Relaxed point defects in CaRh4Ge6 (I-42m)

Each is one defect in a periodic cell, named by the atoms that it adds and removes. Nearby atoms may have rearranged, and its site needn't be the most stable one. Unless it was free, the lattice is the bulk crystal's, which may come from another functional.

One interstitial He atom (Ca2Ge12HeRh8), relaxed in PBEsol with the lattice free:
23
Lattice="-6.5391 0 0 -6.5391 -6.5391 0 -6.5391 0 8.9667" pbc="T T T"
Ge -6.552 -3.283 0.12
Ca -6.552 -0.014 0.099
Rh -8.698 -4.401 0.77
Rh -4.406 -2.166 0.77
Ge -10.981 -4.477 1.771
Ge -8.663 -2.09 1.771
Ge -7.745 -5.394 2.712
Ge -5.359 -1.173 2.712
Rh -11.973 -5.429 3.714
Rh -7.67 -1.137 3.714
Ca -9.822 -3.283 4.384
Ge -6.552 -3.283 4.364
Ge -9.822 -0.014 4.504
Rh -14.331 -5.326 5.227
Rh -5.312 -1.24 5.227
Ge -12.028 -5.545 6.279
Ge -7.615 -1.022 6.279
He -13.091 -3.283 6.725
Ge -15.353 -4.346 7.172
Ge -10.83 -2.22 7.172
Rh -11.048 -4.523 8.224
Rh -8.595 -2.044 8.224
Ge -9.822 -0.014 8.947
